Computed properties of Hf2W3 (R-3m)

Hf2W3 was derived from Ti2W3 (R-3m; itself a constructed crystal) by replacing Ti by Hf.

Method
r2SCAN: meta-GGA DFT (our DFT code), gave the structure
HSE06: hybrid DFT (our DFT code), relaxed for itself
PBEsol: plane-wave DFT (our DFT code), relaxed for itself
PET-OMAD-S: machine-learned potential, relaxed for itself

Computing times, on virtual CPUs of a shared AMD EPYC server
Method | k-points | One run
r2SCAN (our DFT code) | 11×11×11 | 59 s on 1 CPU
r2SCAN (VASP) | 11×11×11 | not given
PBEsol (our DFT code) | 11×11×11 | 42 s on 1 CPU
r2SCAN+SOC (our DFT code) | 11×11×11 | 82 s on 2 CPUs
OFR2 (VASP) | 11×11×11 | not given
HSE06 (our DFT code) | 9×9×9 | 36 s on 8 CPUs
PET-OMAD-S | n/a | under 1 s on 1 CPU
One run is the wall time to compute the 5-atom cell from scratch, at fixed geometry with those k-points, plus any analysis of its bands, orbitals and charges, which differs between methods.

HSE06 tends to make a metal's bands too wide and its moments too large, so a GGA is often nearer to measurement. The density of states is a broadened average over interpolated bands, and can be 20% or more from the value at the Fermi level itself.

Structure
The crystal is trigonal, R-3m (No. 166, hexagonal axes), with a = 4.651 Å, c = 14.125 Å. Its sites are Hf 6c (0, 0, 0.2054); W 3a (0, 0, 0), 6c (0, 0, 0.4042).

Stability
At 0 K, r2SCAN finds no imaginary vibration at the zone centre. In r2SCAN it is unstable against its elements.

Properties
Property | r2SCAN | HSE06 | PBEsol | PET-OMAD-S
Formation energy (eV/atom) | 0.119 | 0.185 | 0.089 | 0.085
Volume per atom (Å³) | 17.64 | 17.73 | 17.27 | 17.31
Bulk modulus (GPa) | n/a | 205 | 211 | 191
Density of states at E_F (states/eV per atom) | 0.88 | 0.70 | 0.91 | n/a
Shear modulus (GPa) | n/a | 72 | 74 | 52
Debye temperature from elasticity (K) | n/a | 264 | 266 | 225
Highest phonon at Γ (cm⁻¹) | 184 | 187 | 183 | 182

It has no band gap in r2SCAN, and the states at the Fermi level are mainly W d and Hf d. It has none in HSE06 either.